Relaxed point defects in Ca3Al3SbSi2O14 (P321)

Each is one defect in a periodic cell, named by the atoms that it adds and removes. Nearby atoms may have rearranged, and its site needn't be the most stable one. Unless it was free, the lattice is the bulk crystal's, which may come from another functional.

One interstitial Fe atom (Al9Ca9FeO42Sb3Si6, charge -3, atomic moments summing to 3 μB), loosely relaxed in r2SCAN:
70
Lattice="4.0095 -6.9446 4.9198 -8.0189 0 4.9198 -4.0095 -6.9446 -4.9198" pbc="T T T"
Al -2.965 -8.485 -2.559
Al -5.959 -7.12 -2.478
Al -2.95 -5.256 -2.472
O -3.216 -10.094 -1.699
O -7.019 -5.851 -1.584
O -1.469 -4.75 -1.602
O -4.189 -5.489 -1.246
O -2.535 -7.628 -1.087
O -5.452 -7.915 -0.963
Ca -8.649 -7.051 -0.108
Sb -4.02 -7.004 0.013
Ca -0.578 -6.888 0.006
Ca -5.648 -4.122 0.021
Ca -1.727 -10.848 0.054
Ca -1.859 -3.02 0.089
Ca -5.613 -10.181 0.189
O 0.028 -4.426 0.929
O -2.544 -6.119 0.992
O -1.38 -12.947 1.14
O -8.018 -4.607 1.067
O -3.717 -11.347 1.151
O -4.11 -8.568 1.159
O -5.236 -6.052 1.243
O -10.6 -6.609 1.393
O -9.519 -9.052 1.498
O -5.656 -2.317 1.467
O 0.612 -10.704 1.579
O -7.128 -8.062 1.565
O 0.605 -8.097 1.643
O -0.575 -1.466 1.582
O -7.496 -10.672 1.705
O -1.612 -9.267 1.663
O -3.475 -3.7 1.672
O -3.321 -1.082 1.701
Si -8.052 -9.232 2.246
Si -4.196 -2.343 2.247
Si -0.125 -9.407 2.289
Al -6.596 -12.439 2.518
Al -6.005 -7.027 2.484
Al -2.885 -5.253 2.487
Si 0.108 -4.456 2.53
Al -3.072 -8.647 2.57
Si -3.789 -11.497 2.739
Si -7.986 -4.604 2.666
O 1 -5.7 3.127
O -1.389 -4.576 3.172
O -5.31 -11.556 3.332
O -7.124 -5.874 3.289
O -7.293 -3.263 3.336
O -2.345 -7.22 3.357
O -3.242 -10.146 3.523
O -4.998 -7.989 3.558
O -8.045 -9.074 3.843
O -4.093 -5.305 3.781
O -4.331 -2.322 3.842
O -7.9 -12.057 3.92
O -0.129 -9.525 3.881
O 1.958 -7.86 4.062
Ca -0.226 -6.935 4.725
Ca -5.708 -3.992 4.798
Ca -5.671 -9.85 4.937
Sb 3.778 -7.086 4.855
Sb -3.646 -6.834 4.974
O -2.044 -5.658 5.728
O -5.623 -6.146 5.874
O -4.742 -8.649 6.755
Al -3.057 -8.659 7.33
Al -5.959 -7.401 7.251
Fe -4.985 -5.187 7.338
O -2.224 -7.201 7.946

One interstitial Fe atom (Al9Ca9FeO42Sb3Si6, charge -1, atomic moments summing to 2.9 μB), loosely relaxed in r2SCAN:
70
Lattice="4.0095 -6.9446 4.9198 -8.0189 0 4.9198 -4.0095 -6.9446 -4.9198" pbc="T T T"
Al -2.876 -8.446 -2.499
Al -5.922 -7.113 -2.463
Al -2.868 -5.272 -2.364
O -3.245 -10.32 -1.769
O -7.075 -5.934 -1.586
O -1.5 -4.528 -1.548
O -4.128 -5.595 -1.184
O -5.458 -7.97 -0.948
O -2.59 -7.963 -0.826
Ca -8.67 -6.952 -0.054
Ca -5.603 -4.087 -0.062
Sb -0.088 -13.8 0.019
Ca -0.61 -7.008 0.04
Ca -1.752 -10.861 0.134
Ca -5.628 -10.074 0.103
Sb -4.061 -7.099 0.103
Ca -1.733 -2.857 0.091
O -0.191 -4.609 0.923
O -3.989 -11.585 1.102
O -8.086 -4.466 1.068
O -1.459 -12.898 1.158
O -2.592 -6.374 1.23
O -5.295 -6.021 1.197
O -4.208 -8.617 1.345
O -5.542 -2.227 1.393
O 0.585 -10.837 1.537
O 1.007 -8.279 1.524
O -3.43 -3.677 1.548
O -9.471 -9.249 1.597
O -1.411 -9.105 1.637
O -7.234 -7.931 1.622
O -0.454 -1.416 1.582
O -3.198 -1.1 1.598
O -7.159 -10.563 1.751
O -10.245 -6.733 1.849
Si 0.081 -9.422 2.239
Si -4.1 -2.316 2.183
Si -7.934 -9.239 2.308
Al -2.975 -5.141 2.402
Al -6.797 -12.313 2.538
Al -2.909 -8.742 2.511
Al -6.131 -6.859 2.482
Si -0.036 -4.67 2.513
Si -3.906 -11.627 2.714
Si -8.053 -4.451 2.664
O 0.684 -6.056 3.072
O -3.213 -10.274 3.335
O -7.153 -5.667 3.315
O -1.497 -4.703 3.27
O -7.388 -3.061 3.284
O -5.388 -11.666 3.423
O -8.317 -12.219 3.504
O -4.206 -5.319 3.632
O 0.081 -9.461 3.831
O 2.635 -7.872 3.79
O -5.343 -7.78 3.763
O -2.561 -7.603 3.784
O -4.268 -2.332 3.774
O -7.958 -9.117 3.91
Ca -5.757 -3.966 4.631
Ca -5.719 -9.823 4.915
Ca -0.561 -6.879 4.924
Sb -4.015 -6.824 4.857
O -2.555 -5.971 5.798
O -5.42 -5.958 6.005
O -4.25 -8.293 6.156
Al -2.906 -8.579 7.256
Al -6.008 -7.087 7.278
Fe -5.537 -4.218 7.284
O -2.325 -7.152 8.049

One interstitial Fe atom (Al9Ca9FeO42Sb3Si6, charge +1, atomic moments summing to 2.9 μB), loosely relaxed in r2SCAN:
70
Lattice="4.0095 -6.9446 4.9198 -8.0189 0 4.9198 -4.0095 -6.9446 -4.9198" pbc="T T T"
Al -2.998 -8.7 -2.476
Al -6.088 -6.955 -2.459
Al -3.008 -5.182 -2.438
O -3.346 -10.215 -1.631
O -7.301 -5.932 -1.609
O -1.575 -4.789 -1.451
O -2.581 -7.576 -1.186
O -4.229 -5.363 -1.16
O -5.354 -7.862 -1.144
Ca -5.354 -3.481 -0.22
Sb -0.052 -13.856 0.015
Ca -1.727 -10.897 0.014
Ca -5.749 -9.92 0.049
Ca -8.79 -7.383 0.021
Sb -4.02 -6.967 -0.013
Ca -0.651 -6.926 0.033
Ca -1.687 -2.899 0.029
Fe -6.965 -5.424 0.385
O -4.004 -11.608 1.016
O -0.014 -4.628 1.027
O -4.147 -8.556 1.138
O -1.337 -12.933 1.195
O -10.622 -6.336 1.211
O -2.623 -6.336 1.224
O -5.351 -6.096 1.183
O -8.347 -4.485 1.19
O -0.212 -1.542 1.201
O 0.944 -8.027 1.461
O -3.44 -3.68 1.535
O -7.523 -10.696 1.559
O 0.622 -10.627 1.611
O -9.523 -9.088 1.564
O -1.443 -9.05 1.591
O -7.104 -8.169 1.622
O -5.517 -2.134 1.643
O -3.145 -1.119 1.6
Si 0.073 -9.199 2.182
Si -8.052 -9.331 2.279
Si -4.022 -2.325 2.268
Al -2.97 -8.691 2.435
Al 1.968 -6.943 2.431
Al -2.994 -5.135 2.45
Al -7.026 -12.138 2.461
Al -6.107 -7.011 2.51
Al -7.047 -1.801 2.476
Si -4.038 -11.558 2.615
Si -0.001 -4.614 2.627
Si -8.124 -4.617 2.792
O -5.542 -11.555 3.248
O -3.273 -10.255 3.243
O -7.221 -5.883 3.32
O 0.832 -5.871 3.267
O -1.503 -4.709 3.294
O -7.423 -3.276 3.393
O -5.235 -7.906 3.725
O 2.716 -7.853 3.737
O -4.166 -5.418 3.719
O -6.652 -0.626 3.719
O -8.196 -12.284 3.773
O 0.18 -9.099 3.78
O -2.5 -7.684 3.807
O -8.077 -9.303 3.872
O -4.015 -2.402 3.865
Ca -5.793 -9.86 4.914
Sb -3.968 -6.973 4.924
Ca -0.551 -6.835 4.939
Ca -5.692 -4.058 4.943
O -4.181 -8.537 6.093
O -2.536 -6.292 6.09
O -5.241 -6.023 6.097

One interstitial Fe atom (Al9Ca9FeO42Sb3Si6, charge +3, atomic moments summing to 4.8 μB), loosely relaxed in r2SCAN:
70
Lattice="4.0095 -6.9446 4.9198 -8.0189 0 4.9198 -4.0095 -6.9446 -4.9198" pbc="T T T"
Al -5.912 -7.086 -2.559
Al -2.989 -8.666 -2.498
Al -3.009 -5.129 -2.509
O -1.46 -4.71 -1.764
O -3.405 -10.117 -1.565
O -7.232 -6.026 -1.616
O -2.505 -7.58 -1.202
O -4.122 -5.362 -1.151
O -5.444 -7.675 -0.906
Ca -9.154 -7.235 -0.144
Ca -1.748 -10.805 0.024
Sb -3.81 -6.91 0.026
Ca -5.427 -3.678 -0.045
Ca -1.801 -2.927 0.032
Ca -5.549 -9.936 0.096
Ca -0.56 -7.051 0.053
Fe -6.709 -6.492 0.196
O -7.868 -5.195 1.016
O 0.003 -4.313 1.014
O -4.058 -11.553 1.106
O -10.733 -6.279 1.12
O -1.451 -12.806 1.174
O -4.101 -8.425 1.225
O -2.468 -6.163 1.178
O -5.23 -5.952 1.194
O 0.506 -10.628 1.536
O -9.498 -8.972 1.526
O 0.911 -8.08 1.545
O -0.435 -1.294 1.48
O -7.365 -10.499 1.572
O -1.506 -9.018 1.621
O -7.035 -7.877 1.563
O -3.571 -3.679 1.604
O -5.507 -1.951 1.552
O -3.096 -1.162 1.595
Si -0.007 -9.24 2.238
Si -7.987 -9.123 2.197
Si -4.072 -2.267 2.277
Al -7.036 -12.015 2.442
Al 1.891 -6.904 2.436
Al -7.036 -1.882 2.42
Al -3.016 -5.113 2.48
Al -2.995 -8.745 2.572
Si -7.956 -4.836 2.628
Si -0.058 -4.49 2.607
Si -4.026 -11.616 2.706
Al -5.787 -6.832 2.718
O -7.169 -3.494 3.056
O 0.729 -5.799 3.177
O -1.559 -4.586 3.293
O -5.529 -11.725 3.367
O -3.265 -10.324 3.362
O -7.149 -5.988 3.46
O -4.335 -5.606 3.579
O -8.26 -12.246 3.694
O -5.132 -8.064 3.74
O 0.068 -9.278 3.835
O -7.992 -9.122 3.794
O -2.482 -7.634 3.843
O -6.94 -0.844 3.808
O 2.467 -7.786 3.855
O -4.159 -2.268 3.873
Ca -5.915 -9.853 4.904
Sb 3.78 -6.832 4.917
Ca -5.755 -4.036 4.919
Sb -3.961 -7.032 4.988
Ca -0.525 -6.871 4.964
O -4.244 -8.602 6.132
O -2.584 -6.227 6.111
O -5.295 -6.048 6.054
